Relaxed structures from a DFT study of these cases:
- the sublimation Ga2(OSiMe3)2H4(s) → Ga2(OSiMe3)2H4(g); molecular crystal, 2 formula units per primitive cell, hypothetical packing copied from the Al analogue
- the sublimation 1/2 Ga2(OSiMe3)2H4(s) → GaC3H11OSi(g); molecular crystal, 2 formula units per primitive cell, hypothetical packing copied from the Al analogue
- solid Ga2(OSiMe3)2H4; molecular crystal, 2 formula units per primitive cell, hypothetical packing copied from the Al analogue
- gaseous Ga2(OSiMe3)2H4; 2 formula units per primitive cell, hypothetical packing copied from the Al analogue
- gaseous GaC3H11OSi, the monomer of Ga2(OSiMe3)2H4; 2 formula units per primitive cell, hypothetical packing copied from the Al analogue

They can include metastable forms, forms that only their symmetry keeps from distorting, and reference structures, such as a clean host or a free molecule. Many lattices were held, and may come from another functional.

The crystal (GaC3H11OSi), relaxed in rev-vdW-DF2 with the lattice free:
{"group": "C2/c", "cell": {"a": 19.492, "b": 6.729, "c": 10.766, "beta": 96.64}, "sites": [["C", "8f", 0.1139, 0.2162, 0.7945], ["C", "8f", 0.1629, 0.166, 0.5372], ["C", "8f", 0.1854, 0.4339, 0.1707], ["Ga", "8f", 0.0029, 0.3304, 0.4117], ["H", "8f", 0.0442, 0.1482, 0.0723], ["H", "8f", 0.0596, 0.3487, 0.3208], ["H", "8f", 0.0828, 0.0804, 0.775], ["H", "8f", 0.0874, 0.3105, 0.8574], ["H", "8f", 0.1278, 0.0395, 0.5145], ["H", "8f", 0.1641, 0.1714, 0.8446], ["H", "8f", 0.166, 0.3208, 0.2319], ["H", "8f", 0.1735, 0.2361, 0.449], ["H", "8f", 0.1926, 0.3622, 0.0809], ["H", "8f", 0.212, 0.1049, 0.5829], ["H", "8f", 0.2366, 0.4841, 0.2142], ["O", "8f", 0.0488, 0.4227, 0.5756], ["Si", "8f", 0.1264, 0.3459, 0.6451]]}

A free molecule (6 C, 2 Ga, 22 H, 2 O and 2 Si atoms), relaxed in rev-vdW-DF2:
34
pbc="F F F"
H 3.144 0.857 3.802
H 1.896 -0.39 3.55
H 3.254 -0.246 2.411
H 0.829 3.05 3.841
H -0.369 1.763 3.586
H -0.294 3.151 2.468
H 3.386 2.191 0.448
H 3.277 3.322 1.815
H 2.102 3.421 0.479
H -3.144 -0.857 -3.802
H -1.896 0.39 -3.55
H -3.254 0.246 -2.411
H -0.829 -3.05 -3.841
H 0.369 -1.763 -3.586
H 0.294 -3.151 -2.468
H -3.386 -2.191 -0.448
H -3.277 -3.322 -1.815
H -2.102 -3.421 -0.479
H 1.891 0.318 -1.719
H 1.773 -1.867 0.042
H -1.891 -0.318 1.719
H -1.773 1.867 -0.042
O 0.679 0.664 0.87
O -0.679 -0.664 -0.87
C 2.552 0.329 3.036
C 0.313 2.456 3.069
C 2.682 2.725 1.106
C -2.552 -0.329 -3.036
C -0.313 -2.456 -3.069
C -2.682 -2.725 -1.106
Ga 1.26 -0.534 -0.578
Ga -1.26 0.534 0.578
Si 1.553 1.535 2.009
Si -1.553 -1.535 -2.009

A free molecule (6 C, 2 Ga, 22 H, 2 O and 2 Si atoms), relaxed in rev-vdW-DF2:
34
pbc="F F F"
H 3.269 0.893 3.687
H 2.094 -0.435 3.52
H 3.337 -0.174 2.271
H 0.833 2.951 3.96
H -0.302 1.589 3.788
H -0.406 2.987 2.689
H 3.059 3.394 1.719
H 1.766 3.409 0.495
H 3.121 2.265 0.343
H -2.149 0.379 -3.567
H -3.352 0.156 -2.271
H -3.321 -0.96 -3.651
H -0.885 -3.017 -3.924
H 0.25 -1.647 -3.836
H 0.391 -3.005 -2.69
H -3.069 -2.214 -0.27
H -3.042 -3.388 -1.609
H -1.715 -3.358 -0.422
H 2.341 -0.425 -1.032
H 0.989 -2.284 0.582
H -2.317 0.509 0.952
H -0.922 2.33 -0.667
O 0.572 0.544 1.01
O -0.547 -0.506 -1.069
C 2.65 0.337 2.965
C 0.293 2.328 3.229
C 2.446 2.755 1.063
C -2.684 -0.375 -2.969
C -0.326 -2.367 -3.232
C -2.413 -2.725 -0.992
Ga 1.148 -0.925 -0.164
Ga -1.109 0.981 0.089
Si 1.487 1.489 2.055
Si -1.488 -1.49 -2.054

A free molecule (3 C, 1 Ga, 11 H, 1 O and 1 Si atoms), relaxed in rev-vdW-DF2:
17
pbc="F F F"
H -0.307 2.362 -2.496
H -2.69 3.044 -1.152
H -0.207 -2.665 0.535
H -1.726 -1.84 0.964
H -1.301 -2.089 -0.746
H 1.392 -0.585 2.263
H -0.131 0.24 2.681
H 1.205 1.156 1.945
H 1.029 -0.457 -2.036
H 2.128 -1.016 -0.755
H 1.935 0.724 -1.062
O -1.118 0.975 -0.15
Ga -1.387 2.24 -1.384
C -0.89 -1.849 0.247
C 0.679 0.189 1.936
C 1.396 -0.236 -1.021
Si -0.006 -0.195 0.232

A free molecule (3 C, 1 Ga, 11 H, 1 O and 1 Si atoms), relaxed in rev-vdW-DF2:
17
pbc="F F F"
H 1.899 -2.712 -2.61
H 1.94 0.103 -2.739
H -1.619 -0.187 2.288
H -1.917 -1.569 1.205
H -0.466 -1.544 2.234
H -0.795 1.495 -1.603
H -1.834 1.76 -0.186
H -2.126 0.365 -1.25
H 1.873 0.435 1.586
H 0.74 1.806 1.64
H 1.74 1.54 0.194
O 0.507 -1.248 -0.684
Ga 1.543 -1.279 -2.144
C -1.133 -0.917 1.621
C -1.339 0.984 -0.792
C 1.166 1.029 0.985
Si -0.179 -0.061 0.255
